Relaxed crystal structures

BaNd2Sc2O7 (P42/mnm), relaxed in r2SCAN+rVV10:
{"group": "P4_2/mnm", "cell": {"a": 5.783, "c": 20.293}, "sites": [["Ba", "4f", 0.2403, 0.2403, 0], ["Nd", "8j", 0.2263, 0.2263, 0.1839], ["Sc", "8j", 0.243, 0.243, 0.3987], ["O", "4e", 0, 0, 0.094], ["O", "4e", 0, 0, 0.3714], ["O", "4g", 0.2845, 0.7155, 0], ["O", "8h", 0, 0.5, 0.1128], ["O", "8j", 0.3116, 0.3116, 0.2909]]}

Ba(ClO3)2·H2O (C2/c), relaxed in r2SCAN+rVV10:
{"group": "C2/c", "cell": {"a": 12.449, "b": 7.754, "c": 8.864, "beta": 131.49}, "sites": [["Ba", "4e", 0, 0.144, 0.25], ["H", "8f", 0.0417, 0.2753, 0.8658], ["Cl", "8f", 0.1951, 0.4746, 0.6928], ["O", "4e", 0, 0.7978, 0.25], ["O", "8f", 0.114, 0.3594, 0.1196], ["O", "8f", 0.1516, 0.0179, 0.6355], ["O", "8f", 0.1912, 0.4116, 0.5291]]}

BaAl2O(BO3)2 (R32), relaxed in r2SCAN+rVV10:
{"group": "R32", "cell": {"a": 5.016, "c": 24.397}, "sites": [["Ba", "3a", 0, 0, 0], ["Al", "6c", 0, 0, 0.4312], ["B", "6c", 0, 0, 0.2636], ["O", "3b", 0, 0, 0.5], ["O", "18f", 0.0267, 0.5749, 0.9332]]}

Ba(BrO3)2·H2O (C2/c), relaxed in r2SCAN+rVV10:
{"group": "C2/c", "cell": {"a": 12.77, "b": 7.799, "c": 9.025, "beta": 131.66}, "sites": [["Ba", "4e", 0, 0.1393, 0.25], ["H", "8f", 0.0372, 0.2763, 0.8638], ["Br", "8f", 0.1914, 0.4702, 0.6917], ["O", "4e", 0, 0.7952, 0.25], ["O", "8f", 0.0998, 0.3473, 0.1056], ["O", "8f", 0.1447, 0.0337, 0.6319], ["O", "8f", 0.1894, 0.4094, 0.5131]]}

Ba(IO3)2·H2O (C2/c), relaxed in r2SCAN+rVV10:
{"group": "C2/c", "cell": {"a": 13.07, "b": 7.885, "c": 8.992, "beta": 131.3}, "sites": [["Ba", "4e", 0, 0.1376, 0.25], ["H", "8f", 0.0339, 0.2715, 0.8638], ["I", "8f", 0.1868, 0.4614, 0.6963], ["O", "4e", 0, 0.7984, 0.25], ["O", "8f", 0.0864, 0.3435, 0.0933], ["O", "8f", 0.1449, 0.0506, 0.6334], ["O", "8f", 0.1858, 0.4086, 0.4993]]}

BaBe2Si2O7 (Pmn21), relaxed in r2SCAN+rVV10:
{"group": "Pmn2_1", "cell": {"a": 11.586, "b": 4.899, "c": 4.652}, "sites": [["Ba", "2a", 0, 0.2029, 0], ["Be", "4b", 0.2492, 0.8307, 0.012], ["Si", "4b", 0.1285, 0.6741, 0.5253], ["O", "2a", 0, 0.7786, 0.4133], ["O", "4b", 0.1327, 0.7267, 0.8668], ["O", "4b", 0.1383, 0.3534, 0.4546], ["O", "4b", 0.2247, 0.8647, 0.3641]]}

BaGa2B2O7 (Cmcm), relaxed in r2SCAN+rVV10:
{"group": "Cmcm", "cell": {"a": 11.642, "b": 8.717, "c": 5.764}, "sites": [["Ba", "4c", 0, 0.1948, 0.25], ["Ga", "8g", 0.2088, 0.9183, 0.25], ["B", "8g", 0.1115, 0.6069, 0.25], ["O", "4c", 0, 0.668, 0.25], ["O", "8e", 0.133, 0, 0], ["O", "8g", 0.1327, 0.4527, 0.25], ["O", "8g", 0.2003, 0.7073, 0.25]]}

BaMg2Si2O7 (Cmcm), relaxed in r2SCAN+rVV10:
{"group": "Cmcm", "cell": {"a": 12.988, "b": 7.678, "c": 6.679}, "sites": [["Ba", "4c", 0, 0.2412, 0.25], ["Mg", "8e", 0.2715, 0, 0], ["Si", "8g", 0.1182, 0.7994, 0.25], ["O", "4c", 0, 0.8857, 0.25], ["O", "8g", 0.1928, 0.9711, 0.25], ["O", "16h", 0.1329, 0.3092, 0.5464]]}

Cs2BaP2O7 (P21/c), relaxed in r2SCAN+rVV10:
{"group": "P2_1/c", "cell": {"a": 10.764, "b": 6.161, "c": 15.109, "beta": 118.86}, "sites": [["Cs", "4e", 0.0159, 0.2392, 0.1482], ["Cs", "4e", 0.4612, 0.2159, 0.3214], ["Ba", "4e", 0.2639, 0.2371, 0.5093], ["P", "4e", 0.176, 0.746, 0.1402], ["P", "4e", 0.3197, 0.7134, 0.3638], ["O", "4e", 0.0149, 0.734, 0.0801], ["O", "4e", 0.2047, 0.6873, 0.7538], ["O", "4e", 0.238, 0.5653, 0.6095], ["O", "4e", 0.248, 0.53, 0.1465], ["O", "4e", 0.2625, 0.4903, 0.369], ["O", "4e", 0.3129, 0.623, 0.9366], ["O", "4e", 0.4624, 0.7061, 0.3661]]}

BaAl2Sb2O7 (R32), relaxed in r2SCAN+rVV10:
{"group": "R32", "cell": {"a": 5.442, "c": 23.793}, "sites": [["Ba", "3a", 0, 0, 0], ["Al", "6c", 0, 0, 0.428], ["Sb", "6c", 0, 0, 0.2201], ["O", "3b", 0, 0, 0.5], ["O", "18f", -0.0011, 0.5904, 0.0687]]}

K2BaTa2O7 (I4/mmm), relaxed in r2SCAN+rVV10:
{"group": "I4/mmm", "cell": {"a": 4.001, "c": 21.815}, "sites": [["K", "4e", 0, 0, 0.1933], ["Ba", "2a", 0, 0, 0], ["Ta", "4e", 0, 0, 0.4006], ["O", "2b", 0, 0, 0.5], ["O", "4e", 0, 0, 0.3162], ["O", "8g", 0, 0.5, 0.0919]]}
